Relaxed point defects in BaZrS3 (Pnma)

Each is one defect in a periodic cell, named by the atoms that it adds and removes. Nearby atoms may have rearranged, and its site needn't be the most stable one. Unless it was free, the lattice is the bulk crystal's, which may come from another functional.

One S vacancy (Ba12S35Zr12, charge +2), loosely relaxed in r2SCAN+rVV10:
59
Lattice="7.0968 0 -7.0122 0 -9.993 0 -7.0968 0 -14.0244" pbc="T T T"
S -1.976 -4.73 -19.038
S 0.197 -7.553 -17.753
Zr -0.179 -0.067 -17.664
Ba -3.224 -7.461 -17.457
Zr 0.03 -4.986 -17.529
S 0.183 -2.454 -17.065
S -5.038 -9.666 -15.999
S 2.045 -5.207 -16.044
S -1.537 -5.237 -15.569
S -1.392 -9.691 -15.497
S -3.554 -2.486 -14.446
Zr -3.573 -4.992 -14.068
Zr -3.49 -9.989 -14.026
Ba -6.801 -7.477 -14.008
Ba 0.099 -7.363 -13.952
Zr 3.507 -4.923 -14.038
Ba -0.299 -2.541 -13.964
S 3.311 -7.523 -13.786
S -3.532 -7.497 -13.631
S 1.464 -0.286 -12.606
S -5.572 -4.701 -12.544
S 1.51 -4.685 -12.504
S -5.44 -0.281 -12.342
S -1.997 -4.783 -12.062
S -1.976 -0.318 -12.075
S -0.043 -7.492 -10.824
Ba -3.72 -2.583 -10.644
Zr -0.034 -0.003 -10.551
Ba 3.836 -7.454 -10.504
Ba -3.314 -7.439 -10.451
Zr 0.002 -4.981 -10.477
Ba 3.221 -2.557 -10.539
S -0.008 -2.492 -10.078
S 2.016 -9.701 -9.066
S 2.048 -5.308 -9.014
S -1.718 -9.693 -8.613
S 5.591 -9.643 -8.506
S -1.54 -5.283 -8.489
S 5.596 -5.34 -8.513
S -3.637 -2.411 -7.493
S 3.635 -2.508 -7.404
Ba 0.288 -7.508 -7.128
Zr 3.488 -0.014 -7.113
Zr 3.563 -5.031 -7.015
Ba 6.869 -2.489 -6.994
Ba -0.314 -2.516 -6.931
Zr -3.434 -9.981 -6.785
S 3.513 -7.523 -6.571
S 1.515 -4.691 -5.538
S 1.52 -0.328 -5.514
S -2.063 -4.707 -5.035
S 5.029 -0.331 -5.018
S -2.046 -0.318 -4.917
S -0.043 -7.5 -3.987
Ba 3.214 -2.58 -3.593
Zr -0.014 -5.004 -3.524
Zr 0.093 -9.957 -3.449
S -0.002 -2.496 -3.124
S 2.019 -5.336 -2.025

One Ba vacancy (Ba11S36Zr12, charge -2), relaxed in r2SCAN+rVV10:
59
Lattice="7.0968 0 -7.0122 0 -9.993 0 -7.0968 0 -14.0244" pbc="T T T"
S -0.01 -7.489 -18.011
Zr 0.021 -9.955 -17.484
Zr 0.007 -5.015 -17.474
Ba -3.159 -7.497 -17.412
S -0.014 -2.501 -17.118
S 2.081 -9.74 -16.095
S 2.109 -5.246 -16.119
S -1.508 -9.651 -15.513
S -1.469 -5.359 -15.468
S -3.545 -2.502 -14.445
Ba -6.776 -7.507 -14.093
Zr -3.513 -9.979 -14.036
Zr 3.496 -9.967 -14.036
Zr -3.523 -5.024 -14.036
Zr 3.495 -5.016 -14.049
Ba -0.313 -2.492 -13.972
S -3.657 -7.502 -13.572
S 3.551 -7.493 -13.641
S -5.619 -4.675 -12.567
S 1.539 -4.608 -12.514
S 1.555 -0.397 -12.481
S -5.6 -0.335 -12.539
S -2.059 -4.663 -11.998
S -2.05 -0.342 -12.004
S -0.003 -7.494 -10.957
Zr 0.001 -9.968 -10.557
Zr 0 -5.02 -10.562
Ba -3.888 -2.498 -10.589
Ba 3.214 -2.504 -10.592
Ba 3.812 -7.497 -10.523
Ba -3.214 -7.5 -10.441
S 0.024 -2.505 -10.073
S 2.041 -9.669 -9.015
S 2.06 -5.326 -9.031
S -1.513 -9.694 -8.512
S 5.566 -9.632 -8.533
S 5.594 -5.358 -8.497
S -1.485 -5.297 -8.483
S -3.511 -2.494 -7.456
S 3.609 -2.498 -7.458
Ba 0.286 -7.504 -7.139
Zr 3.553 -9.987 -7.005
Zr 3.547 -5 -7.011
Ba -0.364 -2.491 -6.975
Ba 6.782 -2.496 -6.914
S 3.474 -7.496 -6.523
S 1.486 -4.629 -5.551
S 1.51 -0.376 -5.522
S -2.047 -4.668 -4.994
S 5.046 -4.684 -4.999
S -2.036 -0.334 -5.004
S 5.062 -0.314 -5.009
S -0.043 -7.493 -3.988
Ba 3.267 -2.496 -3.551
Zr -0.012 -4.994 -3.526
Zr -0.004 0 -3.524
S 0.035 -2.503 -3.034
S 2.031 -9.652 -2.028
S 2.051 -5.339 -2.044

One Zr vacancy (Ba12S36Zr11, charge -4), loosely relaxed in r2SCAN+rVV10:
59
Lattice="7.0968 0 -7.0122 0 -9.993 0 -7.0968 0 -14.0244" pbc="T T T"
S 0.113 -7.442 -17.818
Zr -0.006 -5 -17.531
Ba -2.95 -7.627 -17.431
S -0.108 -2.556 -17.241
S -4.961 -5.429 -16.121
S 2.052 -9.726 -15.98
S 2.117 -5.244 -16.039
S -1.567 -9.743 -15.481
S -1.46 -5.306 -15.422
S -3.545 -2.528 -14.488
Ba 0.316 -7.616 -14.291
Ba -0.336 -2.395 -14.178
Zr 3.492 0 -14.105
Zr -3.551 -4.998 -14.024
Zr 3.545 -5.006 -14.014
Zr -3.548 -0.002 -14.024
Ba -6.762 -7.595 -13.865
S -3.553 -7.467 -13.561
S 3.513 -7.483 -13.503
S -5.638 -4.683 -12.619
S 1.452 -4.601 -12.594
S -5.529 -0.251 -12.566
S 1.508 -0.374 -12.518
S -2.135 -4.564 -11.93
S -2.051 -0.396 -11.947
S -0.112 -7.481 -11.077
Zr -0.059 -4.994 -10.568
Ba 3.175 -2.482 -10.634
Ba -4.139 -2.36 -10.614
Zr -0.018 -9.99 -10.528
Ba -3.37 -7.562 -10.466
Ba 3.925 -7.51 -10.406
S 0.049 -2.508 -10.022
S 2.029 -9.637 -9.056
S 2.043 -5.354 -9.085
S -1.474 -9.622 -8.472
S 5.59 -9.617 -8.52
S -1.47 -5.367 -8.462
S 5.645 -5.392 -8.446
S -3.449 -2.504 -7.46
S 3.587 -2.51 -7.536
Ba 0.354 -7.507 -7.091
Zr 3.551 -4.986 -7.029
Zr 3.606 -9.991 -6.933
Ba -0.353 -2.486 -6.935
Ba 6.78 -2.374 -6.749
S 3.451 -7.489 -6.565
S 1.471 -4.624 -5.564
S 1.476 -0.374 -5.551
S 5.047 -0.265 -5.057
S 4.979 -4.744 -5.004
S -2.027 -0.355 -4.972
S -2.04 -4.64 -4.943
S -0.046 -7.486 -4.003
Ba 3.371 -2.433 -3.561
Zr 0.06 -4.999 -3.46
Zr 0.018 -0.004 -3.5
S 0.113 -2.513 -2.949
S 2.051 -9.599 -2.075

One interstitial S atom (Ba12S37Zr12, charge -2), loosely relaxed in r2SCAN+rVV10:
61
Lattice="7.0968 0 -7.0122 0 -9.993 0 -7.0968 0 -14.0244" pbc="T T T"
S 0.089 -7.47 -17.851
Zr -0.022 -9.98 -17.531
Zr -0.123 -4.988 -17.509
Ba -3.339 -7.543 -17.385
S -0.192 -2.488 -17.227
S 1.968 -9.786 -15.975
S -5.112 -9.766 -15.923
S 1.907 -5.082 -15.914
S -1.541 -9.654 -15.55
S -1.543 -5.421 -15.465
S -3.571 -2.507 -14.522
Ba 0.445 -7.473 -14.078
Ba -0.125 -2.634 -14.148
Ba -7.023 -7.569 -13.982
Zr -3.608 -4.968 -14.001
Zr 3.579 -4.939 -13.948
S -4.027 -7.428 -13.796
Zr -3.279 -9.928 -13.735
S 3.559 -7.455 -13.653
S 1.552 -0.352 -12.557
S -5.651 -4.661 -12.497
S 1.572 -4.628 -12.494
S -5.435 -0.326 -12.387
S -1.732 -8.521 -12.28
S -1.897 -1.356 -12.124
S -2.056 -4.852 -11.996
Zr -0.237 -9.942 -10.783
S 0.566 -7.407 -10.726
Ba 3.807 -7.457 -10.464
Zr -0.034 -4.97 -10.514
Ba -4.004 -2.607 -10.492
Ba 3.282 -2.406 -10.546
Ba -3.652 -7.335 -10.39
S 0.147 -2.504 -10.053
S 1.949 -9.792 -8.999
S 2.115 -5.127 -9.005
S -1.626 -9.586 -8.696
S 5.505 -9.604 -8.651
S -1.53 -5.324 -8.511
S 5.657 -5.307 -8.495
S -3.408 -2.466 -7.437
S 3.821 -2.462 -7.371
Ba 0.317 -7.519 -7.219
Zr 3.503 -9.976 -7.14
Zr 3.574 -4.977 -7.075
Zr -3.507 -9.969 -6.997
Ba -0.26 -2.405 -6.998
Ba 6.992 -2.393 -7.028
S 3.494 -7.473 -6.588
S 1.5 -4.589 -5.603
S 1.599 -0.318 -5.488
S -1.955 -0.249 -5.083
S 5.169 -0.134 -5.115
S -2.044 -4.646 -4.968
S 4.986 -4.807 -4.941
S 0.035 -7.453 -4.036
Ba 3.318 -2.418 -3.626
Zr 0.124 -9.931 -3.467
Zr 0.082 -4.963 -3.54
S -0.034 -2.457 -3.156
S 2.082 -5.155 -2.13

One interstitial Zr atom (Ba12S36Zr13, charge +4), loosely relaxed in r2SCAN+rVV10:
61
Lattice="7.0968 0 -7.0122 0 -9.993 0 -7.0968 0 -14.0244" pbc="T T T"
S -2.048 -4.876 -18.982
S -2.021 -0.151 -19.006
S 0.189 -7.509 -17.763
Ba -3.343 -7.518 -17.552
Zr -0.028 -4.981 -17.486
Zr -0.032 -0.021 -17.47
S -0.402 -2.512 -17.025
S -5.05 -9.706 -16.014
S -5.024 -5.298 -16.045
S 2.053 -5.017 -16.006
S 2.047 0 -15.997
S -1.547 -9.287 -15.216
S -1.557 -5.76 -15.208
Ba 1.054 -7.502 -14.44
S -3.185 -2.511 -14.382
Zr -3.769 -4.876 -14.046
Ba 0.043 -2.465 -13.975
Zr -3.774 -0.14 -14.033
S -4.205 -7.51 -13.305
Zr -1.839 -7.503 -13.248
S 1.664 -4.741 -12.559
S -5.656 -4.523 -12.455
S 1.711 -0.216 -12.521
S -5.632 -0.531 -12.43
S -2.137 -9.85 -12.036
S -2.157 -5.156 -12.027
S -0.037 -7.493 -11.373
Zr 0.05 -5.022 -10.588
Ba -3.673 -2.516 -10.642
Zr 0.054 -0.001 -10.594
Ba 3.828 -7.518 -10.495
S -0.214 -2.5 -10.539
Ba 3.342 -2.494 -10.511
Ba -3.339 -7.496 -10.069
S 1.988 -5.291 -9.068
S 1.96 -9.719 -9.035
S -1.419 -9.672 -8.611
S -1.409 -5.287 -8.591
S 5.484 -9.823 -8.547
S 5.529 -5.19 -8.493
S -3.22 -2.503 -7.524
S 3.429 -2.508 -7.322
Ba -0.042 -2.49 -7.107
Zr 3.484 -9.991 -6.997
Ba 6.934 -7.53 -6.977
Zr 3.487 -5.017 -7.004
Zr -3.372 -4.913 -6.98
Zr -3.354 -0.109 -7.008
Ba 0.242 -7.502 -6.937
Ba 6.608 -2.504 -6.941
S -3.16 -7.489 -6.719
S 3.498 -7.505 -6.735
S 1.51 -4.769 -5.485
S 1.549 -0.245 -5.44
S -1.96 -4.627 -4.995
S -1.919 -0.401 -5.038
S -0.062 -7.506 -3.759
Ba 3.294 -2.512 -3.637
Zr -0.019 -4.988 -3.471
Zr -0.019 -0.044 -3.47
S 0.146 -2.517 -3.017

Ba in place of one Zr atom (Ba13S36Zr11, charge -2), relaxed in r2SCAN+rVV10:
60
Lattice="7.0968 0 -7.0122 0 -9.993 0 -7.0968 0 -14.0244" pbc="T T T"
S -0.156 -7.285 -18.289
Zr 0.002 -4.98 -17.572
Ba -3.192 -7.469 -17.464
Ba -0.004 -0.054 -17.525
S 0.23 -2.76 -16.642
S 2.12 -5.491 -16.051
S 2.343 -9.478 -15.964
S -1.538 -5.511 -15.512
S -1.536 -9.395 -15.206
S -3.311 -2.52 -14.538
Ba -6.774 -7.534 -14.241
Ba 0.489 -7.453 -14.061
Zr -3.551 -9.976 -14.008
Zr -3.531 -4.992 -14.045
Ba -0.357 -2.445 -13.73
S -3.804 -7.462 -13.492
S 3.718 -7.474 -13.471
S -5.596 -0.588 -12.872
S 1.528 -4.686 -12.564
S -5.578 -4.473 -12.557
S 1.534 -0.263 -12.507
S -2.03 -4.703 -11.991
S -2.118 -0.299 -11.881
S 0.002 -7.494 -10.959
Ba 3.211 -2.493 -10.667
Ba -3.887 -2.532 -10.575
Ba -3.104 -7.457 -10.493
Zr 0.055 -5.027 -10.532
Zr -0.029 -0.007 -10.492
Ba 3.895 -7.508 -10.396
S 0.038 -2.513 -10.139
S 2.029 -9.642 -9.086
S 2.048 -5.354 -9.044
S 5.569 -9.717 -8.533
S -1.442 -5.293 -8.487
S 5.566 -5.316 -8.486
S -1.378 -9.703 -8.415
S 3.379 -2.522 -7.589
S -3.491 -2.51 -7.416
Zr -3.526 -5.033 -7.081
Zr -3.501 -9.986 -6.982
Ba 0.313 -7.482 -7.046
Zr 3.52 -4.965 -6.971
Ba -0.306 -2.514 -6.982
Ba 6.601 -2.542 -7.032
Zr 3.504 -0.009 -7.049
S 3.514 -7.484 -6.601
S 1.384 -0.29 -5.619
S 1.457 -4.702 -5.543
S 4.756 -0.538 -5.087
S -2.043 -4.658 -4.992
S 4.992 -4.497 -5.001
S -2.024 -0.34 -4.943
S -0.03 -7.479 -3.901
Zr 0.042 -9.977 -3.531
Zr -0.057 -4.974 -3.505
Ba 3.097 -2.54 -3.518
S -0.006 -2.501 -3.1
S 2.11 -9.684 -2.134
S 2.019 -5.299 -2.029

Zr in place of one Ba atom (Ba11S36Zr13, charge +2), relaxed in r2SCAN+rVV10:
60
Lattice="7.0968 0 -7.0122 0 -9.993 0 -7.0968 0 -14.0244" pbc="T T T"
S -2.094 -4.65 -18.927
S -2.071 -0.307 -18.901
S -0.127 -7.464 -18.099
Zr -0.034 -5.027 -17.527
Zr -0.054 -9.931 -17.437
Ba -3.274 -7.475 -17.359
S 0.053 -2.457 -17.007
S -5.041 -9.783 -15.993
S 1.977 -5.635 -16.006
S -5.047 -5.186 -16.021
S 1.879 -9.232 -15.827
S -1.22 -9.199 -15.206
S -1.219 -5.615 -15.247
S -3.332 -2.479 -14.542
Zr 0.696 -7.285 -14.304
Ba -6.828 -7.486 -14.161
Zr -3.498 -9.976 -13.979
Zr -3.517 -4.985 -13.984
Ba -0.24 -2.472 -13.89
S -3.715 -7.467 -13.704
S 3.247 -7.518 -13.519
S 1.342 -4.945 -12.839
S -5.562 -4.613 -12.476
S 1.678 -0.451 -12.46
S -5.48 -0.262 -12.371
S -2.086 -4.674 -11.971
S -2.004 -0.396 -12.025
S 0.017 -7.564 -11.675
Ba -3.223 -7.563 -10.638
Zr 0.019 -5.092 -10.593
Ba -3.856 -2.497 -10.639
Zr 0.064 -0.027 -10.605
Ba 3.451 -2.437 -10.491
Ba 3.851 -7.517 -10.419
S 0.144 -2.583 -10.255
S 1.949 -9.618 -8.961
S 1.987 -5.375 -9.049
S -1.561 -9.625 -8.65
S -1.529 -5.529 -8.615
S 5.516 -9.716 -8.49
S 5.528 -5.271 -8.471
S -3.551 -2.536 -7.543
S 3.504 -2.489 -7.352
Zr -3.517 -5.024 -7.05
Ba -0.25 -2.499 -7.08
Zr 3.51 -4.998 -6.979
Zr -3.524 -0.018 -7.031
Zr 3.519 -9.958 -6.938
Ba 0.251 -7.555 -6.922
Ba 6.782 -2.439 -6.868
S 3.475 -7.485 -6.507
S 1.429 -4.692 -5.527
S 1.488 -0.346 -5.465
S -1.953 -0.195 -5.102
S -2.078 -4.756 -5.044
S 0.002 -7.484 -3.773
Ba 3.109 -2.498 -3.603
Zr 0.014 -9.986 -3.456
Zr -0.009 -4.974 -3.471
S -0.153 -2.493 -3.058
